Relaxed structures from a DFT study of CH3C(CH2)CH2 adsorbed on Ru(0001)

They can include metastable forms and reference structures, such as a clean host or a free molecule. Learned potentials proposed many of the starting structures, and made any amorphous part.

A slab (C4H7Ru64), relaxed in rev-vdW-DF2 with the first 32 atoms held:
75
Lattice="10.8425 0 0 -5.4212 9.3898 0 0 0 25" pbc="T T F"
Ru 0 1.565 6
Ru 2.711 1.565 6
Ru 5.421 1.565 6
Ru 8.132 1.565 6
Ru -1.355 3.912 6
Ru 1.355 3.912 6
Ru 4.066 3.912 6
Ru 6.777 3.912 6
Ru -2.711 6.26 6
Ru 0 6.26 6
Ru 2.711 6.26 6
Ru 5.421 6.26 6
Ru -4.066 8.607 6
Ru -1.355 8.607 6
Ru 1.355 8.607 6
Ru 4.066 8.607 6
Ru 1.355 0.783 8.138
Ru 4.066 0.783 8.138
Ru 6.777 0.783 8.138
Ru 9.487 0.783 8.138
Ru 0 3.13 8.138
Ru 2.711 3.13 8.138
Ru 5.421 3.13 8.138
Ru 8.132 3.13 8.138
Ru -1.355 5.477 8.138
Ru 1.355 5.477 8.138
Ru 4.066 5.477 8.138
Ru 6.777 5.477 8.138
Ru -2.711 7.825 8.138
Ru 0 7.825 8.138
Ru 2.711 7.825 8.138
Ru 5.421 7.825 8.138
Ru 5.436 6.255 10.242
Ru 4.075 8.612 10.241
Ru 0.004 1.561 10.27
Ru 2.716 1.564 10.277
Ru 5.433 1.563 10.271
Ru 8.143 1.565 10.276
Ru -1.344 3.91 10.264
Ru 1.365 3.911 10.267
Ru 4.071 3.903 10.269
Ru 6.788 3.911 10.276
Ru -2.706 6.253 10.272
Ru 0.011 6.257 10.267
Ru 2.716 6.255 10.277
Ru -4.065 8.601 10.267
Ru -1.346 8.6 10.276
Ru 1.356 8.605 10.27
Ru 1.388 0.8 12.323
Ru 4.07 0.78 12.327
Ru 6.756 0.798 12.324
Ru 0.004 3.134 12.329
Ru 2.711 3.131 12.328
Ru 5.428 3.098 12.324
Ru 8.142 3.132 12.324
Ru -1.344 5.476 12.328
Ru 1.347 5.468 12.327
Ru -2.675 7.839 12.321
Ru 0.004 7.818 12.329
Ru 9.494 0.81 12.355
Ru 4.064 5.44 12.356
Ru 6.804 5.461 12.354
Ru 2.685 7.833 12.354
Ru 5.435 7.83 12.431
C 5.319 6.332 14.139
C 4.074 8.476 14.139
H 4.345 5.753 14.317
H 3.087 7.921 14.319
C 5.268 7.736 14.537
H 9.414 0.105 14.576
H 6.161 5.755 14.576
H 0.947 0.017 15.346
H -3.576 7.867 15.338
C -4.568 8.319 15.487
H 5.961 8.131 16.53

A slab (C4H7Ru64), relaxed in rev-vdW-DF2 with the first 32 atoms held:
75
Lattice="10.8425 0 0 -5.4212 9.3898 0 0 0 25" pbc="T T F"
Ru 0 1.565 6
Ru 2.711 1.565 6
Ru 5.421 1.565 6
Ru 8.132 1.565 6
Ru -1.355 3.912 6
Ru 1.355 3.912 6
Ru 4.066 3.912 6
Ru 6.777 3.912 6
Ru -2.711 6.26 6
Ru 0 6.26 6
Ru 2.711 6.26 6
Ru 5.421 6.26 6
Ru -4.066 8.607 6
Ru -1.355 8.607 6
Ru 1.355 8.607 6
Ru 4.066 8.607 6
Ru 1.355 0.783 8.138
Ru 4.066 0.783 8.138
Ru 6.777 0.783 8.138
Ru 9.487 0.783 8.138
Ru 0 3.13 8.138
Ru 2.711 3.13 8.138
Ru 5.421 3.13 8.138
Ru 8.132 3.13 8.138
Ru -1.355 5.477 8.138
Ru 1.355 5.477 8.138
Ru 4.066 5.477 8.138
Ru 6.777 5.477 8.138
Ru -2.711 7.825 8.138
Ru 0 7.825 8.138
Ru 2.711 7.825 8.138
Ru 5.421 7.825 8.138
Ru -2.703 6.246 10.248
Ru 0.01 1.564 10.276
Ru 2.718 1.553 10.262
Ru 5.426 1.563 10.273
Ru 8.138 1.562 10.277
Ru -1.35 3.902 10.27
Ru 1.361 3.909 10.265
Ru 4.075 3.909 10.264
Ru 6.784 3.902 10.269
Ru 0.005 6.253 10.27
Ru 2.718 6.257 10.268
Ru 5.431 6.254 10.271
Ru -4.064 8.604 10.266
Ru -1.345 8.604 10.267
Ru 1.364 8.601 10.282
Ru 4.071 8.601 10.28
Ru 1.355 0.818 12.323
Ru 4.078 0.818 12.324
Ru 6.782 0.79 12.333
Ru 9.49 0.792 12.332
Ru 0.002 3.13 12.329
Ru 2.713 3.127 12.326
Ru 5.423 3.13 12.329
Ru 8.135 3.104 12.328
Ru 1.389 5.462 12.325
Ru 4.038 5.46 12.326
Ru 2.716 7.821 12.331
Ru -1.314 5.462 12.356
Ru 6.742 5.46 12.358
Ru -2.705 7.849 12.391
Ru 0.027 7.817 12.355
Ru 5.404 7.811 12.358
C -3.96 6.974 14.148
C -1.472 6.973 14.149
H -1.478 5.845 14.332
H 6.887 5.845 14.334
C -2.716 7.645 14.508
H -0.561 7.406 14.609
H 5.972 7.407 14.611
H 1.815 0.065 15.282
H 3.598 0.064 15.282
C -2.715 8.826 15.436
H -2.716 8.481 16.486

A slab (C4H7Ru64), relaxed in rev-vdW-DF2 with the first 32 atoms held:
75
Lattice="10.8425 0 0 -5.4212 9.3898 0 0 0 25" pbc="T T F"
Ru 0 1.565 6
Ru 2.711 1.565 6
Ru 5.421 1.565 6
Ru 8.132 1.565 6
Ru -1.355 3.912 6
Ru 1.355 3.912 6
Ru 4.066 3.912 6
Ru 6.777 3.912 6
Ru -2.711 6.26 6
Ru 0 6.26 6
Ru 2.711 6.26 6
Ru 5.421 6.26 6
Ru -4.066 8.607 6
Ru -1.355 8.607 6
Ru 1.355 8.607 6
Ru 4.066 8.607 6
Ru 1.355 0.783 8.138
Ru 4.066 0.783 8.138
Ru 6.777 0.783 8.138
Ru 9.487 0.783 8.138
Ru 0 3.13 8.138
Ru 2.711 3.13 8.138
Ru 5.421 3.13 8.138
Ru 8.132 3.13 8.138
Ru -1.355 5.477 8.138
Ru 1.355 5.477 8.138
Ru 4.066 5.477 8.138
Ru 6.777 5.477 8.138
Ru -2.711 7.825 8.138
Ru 0 7.825 8.138
Ru 2.711 7.825 8.138
Ru 5.421 7.825 8.138
Ru 0.011 1.56 10.266
Ru 2.714 1.562 10.269
Ru 5.43 1.56 10.264
Ru 8.132 1.56 10.266
Ru -1.35 3.905 10.277
Ru 1.364 3.903 10.269
Ru 4.073 3.902 10.259
Ru 6.777 3.903 10.274
Ru -2.707 6.258 10.275
Ru 0.009 6.26 10.275
Ru 2.718 6.258 10.266
Ru 5.428 6.256 10.264
Ru -4.06 8.608 10.267
Ru -1.349 8.595 10.275
Ru 1.362 8.607 10.268
Ru 4.072 8.604 10.267
Ru 1.323 0.759 12.325
Ru 6.817 0.764 12.323
Ru 9.488 0.781 12.334
Ru -0.018 3.126 12.326
Ru 8.154 3.122 12.328
Ru -1.35 5.477 12.329
Ru 1.346 5.495 12.321
Ru 4.067 5.519 12.312
Ru 6.796 5.496 12.322
Ru -2.725 7.804 12.328
Ru 0.02 7.804 12.327
Ru 2.709 7.831 12.334
Ru 5.426 7.828 12.334
Ru 4.065 0.739 12.352
Ru 2.701 3.147 12.37
Ru 5.441 3.156 12.39
H 3.682 0.414 14.233
C 2.857 3.202 14.537
C 4.171 2.602 14.573
C 5.372 3.38 14.572
H 5.269 4.441 14.831
C 4.272 1.141 14.904
H 2.809 4.252 14.852
H 5.304 0.785 15.004
H 2.047 2.596 14.961
H 6.268 2.91 14.987
H 3.727 0.943 15.846

A slab (C4H7Ru64), relaxed in rev-vdW-DF2 with the first 32 atoms held:
75
Lattice="10.8425 0 0 -5.4212 9.3898 0 0 0 25" pbc="T T F"
Ru 0 1.565 6
Ru 2.711 1.565 6
Ru 5.421 1.565 6
Ru 8.132 1.565 6
Ru -1.355 3.912 6
Ru 1.355 3.912 6
Ru 4.066 3.912 6
Ru 6.777 3.912 6
Ru -2.711 6.26 6
Ru 0 6.26 6
Ru 2.711 6.26 6
Ru 5.421 6.26 6
Ru -4.066 8.607 6
Ru -1.355 8.607 6
Ru 1.355 8.607 6
Ru 4.066 8.607 6
Ru 1.355 0.783 8.138
Ru 4.066 0.783 8.138
Ru 6.777 0.783 8.138
Ru 9.487 0.783 8.138
Ru 0 3.13 8.138
Ru 2.711 3.13 8.138
Ru 5.421 3.13 8.138
Ru 8.132 3.13 8.138
Ru -1.355 5.477 8.138
Ru 1.355 5.477 8.138
Ru 4.066 5.477 8.138
Ru 6.777 5.477 8.138
Ru -2.711 7.825 8.138
Ru 0 7.825 8.138
Ru 2.711 7.825 8.138
Ru 5.421 7.825 8.138
Ru -1.341 3.907 10.242
Ru -2.701 6.265 10.241
Ru 0.012 1.563 10.276
Ru 2.722 1.562 10.264
Ru 5.431 1.563 10.267
Ru 8.137 1.556 10.269
Ru 1.36 3.905 10.273
Ru 4.077 3.909 10.267
Ru 6.781 3.907 10.277
Ru 0.001 6.254 10.267
Ru 2.72 6.253 10.277
Ru 5.421 6.257 10.27
Ru -4.055 8.607 10.276
Ru -1.351 8.603 10.27
Ru 1.36 8.607 10.277
Ru 4.077 8.605 10.271
Ru 9.494 0.749 12.324
Ru 1.365 0.785 12.324
Ru 4.07 0.786 12.329
Ru 6.777 0.784 12.328
Ru 2.721 3.129 12.328
Ru 5.413 3.12 12.327
Ru 1.391 5.492 12.321
Ru 4.07 5.47 12.329
Ru 0.032 7.842 12.323
Ru 2.714 7.822 12.327
Ru 5.401 7.84 12.324
Ru 0.027 3.113 12.355
Ru 8.129 3.092 12.356
Ru -1.342 5.483 12.43
Ru 6.75 5.485 12.353
Ru -2.704 7.852 12.355
C -1.458 3.979 14.133
C -2.701 6.123 14.142
H 8.408 3.402 14.312
H 7.156 5.565 14.319
C -1.507 5.382 14.535
H -0.618 3.397 14.572
H -2.783 7.14 14.581
H 0.49 5.505 15.345
H -0.399 7.05 15.341
C -0.501 5.963 15.486
H -0.82 5.783 16.529

A slab (C4H7Ru64), relaxed in rev-vdW-DF2 with the first 32 atoms held:
75
Lattice="10.8425 0 0 -5.4212 9.3898 0 0 0 25" pbc="T T F"
Ru 0 1.565 6
Ru 2.711 1.565 6
Ru 5.421 1.565 6
Ru 8.132 1.565 6
Ru -1.355 3.912 6
Ru 1.355 3.912 6
Ru 4.066 3.912 6
Ru 6.777 3.912 6
Ru -2.711 6.26 6
Ru 0 6.26 6
Ru 2.711 6.26 6
Ru 5.421 6.26 6
Ru -4.066 8.607 6
Ru -1.355 8.607 6
Ru 1.355 8.607 6
Ru 4.066 8.607 6
Ru 1.355 0.783 8.138
Ru 4.066 0.783 8.138
Ru 6.777 0.783 8.138
Ru 9.487 0.783 8.138
Ru 0 3.13 8.138
Ru 2.711 3.13 8.138
Ru 5.421 3.13 8.138
Ru 8.132 3.13 8.138
Ru -1.355 5.477 8.138
Ru 1.355 5.477 8.138
Ru 4.066 5.477 8.138
Ru 6.777 5.477 8.138
Ru -2.711 7.825 8.138
Ru 0 7.825 8.138
Ru 2.711 7.825 8.138
Ru 5.421 7.825 8.138
Ru 0.014 1.563 10.267
Ru 2.715 1.558 10.268
Ru 5.432 1.561 10.271
Ru 8.135 1.564 10.271
Ru -1.347 3.907 10.263
Ru 1.359 3.909 10.275
Ru 4.075 3.901 10.269
Ru 6.787 3.908 10.278
Ru -2.702 6.256 10.264
Ru 0.006 6.254 10.262
Ru 2.717 6.261 10.261
Ru 5.426 6.264 10.266
Ru -4.064 8.598 10.274
Ru -1.349 8.598 10.279
Ru 1.365 8.596 10.266
Ru 4.071 8.607 10.262
Ru 1.395 0.802 12.319
Ru 4.072 0.774 12.329
Ru 6.752 0.791 12.321
Ru 9.492 0.818 12.348
Ru 0.014 3.145 12.328
Ru 2.71 3.122 12.33
Ru 5.435 3.123 12.334
Ru 8.13 3.141 12.329
Ru 4.063 5.424 12.31
Ru -1.353 5.472 12.338
Ru 1.348 5.456 12.324
Ru 6.787 5.451 12.322
Ru -2.68 7.826 12.328
Ru -0.013 7.819 12.328
Ru 2.716 7.802 12.373
Ru 5.444 7.802 12.4
H 9.158 1.025 14.309
C 2.972 7.656 14.527
C 5.49 7.482 14.587
C 4.293 8.255 14.58
H 5.401 6.415 14.82
H 2.929 6.601 14.828
C 9.801 0.323 14.939
H -0.014 0.702 14.979
H -4.451 7.952 14.989
H 2.171 8.249 14.984
H 9.323 0.481 15.925
